Relaxed structures: C2/m As2Te3(100) on R-3m RbErS2(10-11)

3 cells of As2Te3(100) on 4 of RbErS2(10-11), with [001] along [2-31-1]; the film is strained by +4.6% and −2.7% in the plane and −0.2% along its normal. The learned potential PET-MAD placed the film on the substrate, for up to three pairs of terminations. DFT then relaxed up to 6 Å on each side of the interface, with the rest of the substrate held and the rest of the film rigid, and the same atoms of each slab alone.

The interface (48 As, 24 Er, 24 Rb, 48 S and 72 Te atoms), relaxed in r2SCAN+rVV10:
216
Lattice="-5.9989 -7.6954 0 9.9982 -7.6954 0 0 0 64" pbc="T T F"
Rb -2.025 -10.581 6.757
Rb 5.974 -10.581 6.757
S -3.969 -8.276 7.746
S 4.029 -8.276 7.746
S -0.029 -8.337 7.788
S 7.97 -8.337 7.788
Er 3.987 -14.689 8.862
Er 1.987 -6.993 8.862
Er -1.989 -6.935 8.902
Er 6.01 -6.935 8.902
S 2.016 -12.897 9.638
S 5.982 -12.836 9.575
S 0.016 -5.201 9.638
S 3.983 -5.141 9.575
Rb 0.048 -10.411 10.331
Rb 3.952 -10.393 10.305
Rb -1.951 -2.716 10.331
Rb 1.953 -2.698 10.305
S 2.011 -7.898 11.349
S 0.012 -0.203 11.349
S -2.01 -7.902 11.359
S 5.989 -7.902 11.359
Er -4.001 -6.172 12.196
Er 0.004 -6.192 12.206
Er 3.998 -6.172 12.196
Er 8.002 -6.192 12.206
S 0 -12.264 13.153
S 3.999 -12.264 13.153
S -2 -4.569 13.153
S 2 -4.569 13.153
Rb -2 -9.774 13.943
Rb 2 -9.774 13.943
Rb 5.999 -9.774 13.943
Rb 0 -2.078 13.943
S -3.999 -7.284 14.733
S 0 -7.284 14.733
S 3.999 -7.284 14.733
S 7.999 -7.284 14.733
Er 3.999 -13.362 15.655
Er -2 -5.666 15.655
Er 2 -5.666 15.655
Er 5.999 -5.666 15.655
S 2 -11.744 16.577
S 5.999 -11.744 16.577
S 0 -4.049 16.577
S 3.999 -4.049 16.577
Rb 0 -9.254 17.367
Rb 3.999 -9.254 17.367
Rb 7.999 -9.254 17.367
Rb 2 -1.559 17.367
S 3.999 -14.46 18.157
S -2 -6.764 18.157
S 2 -6.764 18.157
S 5.999 -6.764 18.157
Er 2 -12.842 19.079
Er -3.999 -5.147 19.079
Er 0 -5.147 19.079
Er 3.999 -5.147 19.079
S 0 -11.225 20.002
S 3.999 -11.225 20.002
S -2 -3.529 20.002
S 2 -3.529 20.002
Rb -2 -8.735 20.791
Rb 2 -8.735 20.791
Rb 5.999 -8.735 20.791
Rb 0 -1.039 20.791
S -3.999 -6.245 21.581
S 0 -6.245 21.581
S 3.999 -6.245 21.581
S 7.999 -6.245 21.581
Er 4.002 -12.334 22.501
Er -2.008 -4.639 22.492
Er 1.994 -4.647 22.496
Er 6.011 -4.643 22.498
S -2.021 -10.667 23.358
S 1.995 -10.687 23.362
S 6.008 -10.639 23.354
S 0.022 -2.958 23.366
Rb -0.053 -8.117 24.244
Rb 3.958 -8.167 24.265
Rb 8.083 -8.136 24.362
Rb -3.992 -8.139 24.681
S 4.019 -13.324 25.034
S -2.001 -5.641 25.024
S 2.001 -5.697 25.064
S 5.986 -5.684 25.08
Er 2.05 -11.647 25.841
Er 6.003 -11.608 25.777
Er -0.042 -3.939 25.778
Er 4.01 -3.934 25.763
S 0.046 -10.133 26.652
S 3.995 -10.186 26.853
S -1.997 -2.577 26.852
S 1.986 -2.746 26.988
Rb 6.008 -7.902 27.63
Rb 1.674 -7.782 28.01
Te 1.955 -13.033 29.029
Te -4.843 -7.989 28.976
Te -1.631 -10.813 29.189
As 0.931 -10.84 30.219
As -2.466 -8.236 30.226
As 4.466 -13.364 30.299
Te 7.487 -9.415 30.504
Te 4.112 -6.726 30.53
Te 0.858 -4.252 30.47
As 3.425 -4.196 31.518
As 6.851 -6.849 31.623
As 0.087 -1.701 31.57
Te 3.96 -10.43 31.816
Te -2.773 -5.351 31.794
Te 0.636 -7.875 31.867
Te 3.566 -14.373 32.572
Te 0.276 -11.782 32.581
Te -3.117 -9.208 32.57
As 6.614 -10.377 32.929
As 3.283 -7.753 33.008
As 0.123 -5.255 32.975
As 3.089 -11.525 34.041
Te 6.023 -7.793 34.016
Te -0.648 -2.674 33.991
As -0.225 -8.976 34.113
As -3.537 -6.386 34.111
Te 2.574 -5.312 34.17
Te 5.569 -11.78 35.333
Te 2.236 -9.215 35.333
Te -1.097 -6.65 35.333
Te 9.042 -7.28 36.345
Te 5.71 -4.715 36.345
Te 2.377 -2.15 36.345
As 2.189 -12.68 37.547
As -1.144 -10.115 37.547
As -4.477 -7.55 37.547
Te 5.368 -8.612 37.714
Te 2.035 -6.047 37.714
Te -1.297 -3.482 37.714
As 8.008 -8.649 38.81
As 4.675 -6.083 38.81
As 1.342 -3.518 38.81
Te 5.144 -12.312 39.102
Te 1.812 -9.747 39.102
Te -1.521 -7.182 39.102
Te 7.443 -5.94 39.878
Te 4.11 -3.375 39.878
Te 0.777 -0.81 39.878
As 4.584 -9.6 40.164
As 1.251 -7.035 40.164
As -2.082 -4.469 40.164
Te 7.222 -9.636 41.253
Te 3.889 -7.07 41.253
Te 0.556 -4.505 41.253
As 4.392 -13.253 41.43
As 1.059 -10.688 41.43
As -2.274 -8.123 41.43
Te 3.548 -10.952 42.624
Te 0.216 -8.387 42.624
Te -3.117 -5.822 42.624
Te 7.022 -6.452 43.636
Te 3.689 -3.887 43.636
Te 0.356 -1.322 43.636
As 3.501 -14.417 44.838
As 0.168 -11.852 44.838
As -3.165 -9.287 44.838
Te 6.68 -10.35 45.005
Te 3.347 -7.784 45.005
Te 0.015 -5.219 45.005
As 5.987 -7.821 46.101
As 2.654 -5.255 46.101
As -0.678 -2.69 46.101
Te 3.124 -11.484 46.393
Te -0.209 -8.919 46.393
Te -3.542 -6.354 46.393
Te 8.755 -7.677 47.169
Te 5.422 -5.112 47.169
Te 2.09 -2.547 47.169
As 5.896 -11.337 47.455
As 2.563 -8.771 47.455
As -0.769 -6.206 47.455
Te 5.201 -8.807 48.544
Te 1.868 -6.242 48.544
Te -1.464 -3.677 48.544
As 2.371 -12.425 48.721
As -0.962 -9.86 48.721
As -4.294 -7.295 48.721
Te 4.86 -12.689 49.915
Te 1.528 -10.124 49.915
Te -1.805 -7.559 49.915
Te 8.334 -8.189 50.927
Te 5.001 -5.624 50.927
Te 1.668 -3.059 50.927
As 7.479 -5.894 52.129
As 4.146 -3.328 52.129
As 0.814 -0.763 52.129
Te 4.631 -9.549 52.261
Te 1.299 -6.984 52.261
Te -2.034 -4.419 52.261
As 7.263 -9.576 53.374
As 3.93 -7.011 53.374
As 0.598 -4.446 53.374
Te 4.417 -13.223 53.677
Te 1.084 -10.657 53.677
Te -2.248 -8.092 53.677
Te 6.69 -6.897 54.427
Te 3.357 -4.332 54.427
Te 0.025 -1.766 54.427
As 3.857 -10.523 54.721
As 0.525 -7.958 54.721
As -2.808 -5.393 54.721
Te 6.487 -10.555 55.833
Te 3.154 -7.989 55.833
Te -0.179 -5.424 55.833
As 3.686 -14.172 56.004
As 0.354 -11.607 56.004
As -2.979 -9.042 56.004
Te 2.819 -11.855 57.193
Te -0.514 -9.29 57.193
Te -3.847 -6.724 57.193

The strained slab of C2/m As2Te3(100) alone (48 As and 72 Te atoms), relaxed in r2SCAN+rVV10:
120
Lattice="-5.9989 -7.6954 0 9.9982 -7.6954 0 0 0 43.2" pbc="T T F"
Te 1.814 -13.184 7.591
Te -1.519 -10.619 7.593
Te -4.852 -8.054 7.592
As 4.288 -13.406 8.783
As 0.957 -10.84 8.782
As -2.377 -8.275 8.782
Te 7.477 -9.352 8.928
Te 4.145 -6.787 8.929
Te 0.811 -4.222 8.928
As 6.757 -6.83 10.027
As 3.424 -4.266 10.028
As 0.091 -1.7 10.028
Te 3.924 -10.475 10.281
Te 0.591 -7.91 10.281
Te -2.742 -5.345 10.281
Te 3.537 -14.385 11.102
Te 0.205 -11.82 11.101
Te -3.128 -9.255 11.101
As 6.668 -10.373 11.384
As 3.335 -7.808 11.385
As 0.002 -5.243 11.385
Te 5.966 -7.835 12.477
Te 2.633 -5.271 12.479
Te -0.7 -2.705 12.478
As 3.121 -11.516 12.562
As -0.211 -8.951 12.561
As -3.544 -6.386 12.561
Te 5.591 -11.746 13.802
Te 2.258 -9.181 13.802
Te -1.075 -6.615 13.802
Te 9.065 -7.246 14.813
Te 5.732 -4.681 14.813
Te 2.399 -2.115 14.813
As 2.211 -12.646 16.015
As -1.122 -10.08 16.015
As -4.455 -7.515 16.015
Te 5.39 -8.578 16.183
Te 2.057 -6.013 16.183
Te -1.275 -3.448 16.183
As 8.03 -8.614 17.278
As 4.697 -6.049 17.278
As 1.364 -3.484 17.278
Te 5.167 -12.277 17.571
Te 1.834 -9.712 17.571
Te -1.499 -7.147 17.571
Te 7.465 -5.906 18.346
Te 4.132 -3.341 18.346
Te 0.8 -0.776 18.346
As 4.606 -9.565 18.632
As 1.273 -7 18.632
As -2.059 -4.435 18.632
Te 7.244 -9.601 19.722
Te 3.911 -7.036 19.722
Te 0.579 -4.471 19.722
As 4.414 -13.218 19.898
As 1.081 -10.653 19.898
As -2.252 -8.088 19.898
Te 3.57 -10.918 21.093
Te 0.238 -8.352 21.093
Te -3.095 -5.787 21.093
Te 7.044 -6.418 22.104
Te 3.711 -3.853 22.104
Te 0.379 -1.288 22.104
As 3.523 -14.383 23.306
As 0.19 -11.817 23.306
As -3.143 -9.252 23.306
Te 6.702 -10.315 23.474
Te 3.369 -7.75 23.474
Te 0.037 -5.185 23.474
As 6.009 -7.786 24.569
As 2.676 -5.221 24.569
As -0.656 -2.656 24.569
Te 3.146 -11.449 24.862
Te -0.187 -8.884 24.862
Te -3.519 -6.319 24.862
Te 8.777 -7.643 25.637
Te 5.444 -5.078 25.637
Te 2.112 -2.513 25.637
As 5.918 -11.302 25.923
As 2.585 -8.737 25.923
As -0.747 -6.172 25.923
Te 5.223 -8.773 27.013
Te 1.891 -6.208 27.013
Te -1.442 -3.643 27.013
As 2.393 -12.39 27.189
As -0.94 -9.825 27.189
As -4.272 -7.26 27.189
Te 4.882 -12.655 28.384
Te 1.55 -10.089 28.384
Te -1.783 -7.524 28.384
Te 8.356 -8.155 29.395
Te 5.023 -5.59 29.395
Te 1.691 -3.025 29.395
As 7.501 -5.859 30.597
As 4.168 -3.294 30.597
As 0.836 -0.729 30.597
Te 4.654 -9.515 30.73
Te 1.321 -6.95 30.73
Te -2.012 -4.385 30.73
As 7.285 -9.541 31.842
As 3.953 -6.976 31.842
As 0.62 -4.411 31.842
Te 4.439 -13.188 32.146
Te 1.106 -10.623 32.146
Te -2.226 -8.058 32.146
Te 6.712 -6.862 32.895
Te 3.379 -4.297 32.895
Te 0.047 -1.732 32.895
As 3.88 -10.489 33.19
As 0.547 -7.923 33.19
As -2.786 -5.358 33.19
Te 6.509 -10.52 34.301
Te 3.176 -7.955 34.301
Te -0.157 -5.39 34.301
As 3.708 -14.138 34.472
As 0.376 -11.572 34.472
As -2.957 -9.007 34.472
Te 2.841 -11.82 35.662
Te -0.492 -9.255 35.662
Te -3.825 -6.69 35.662
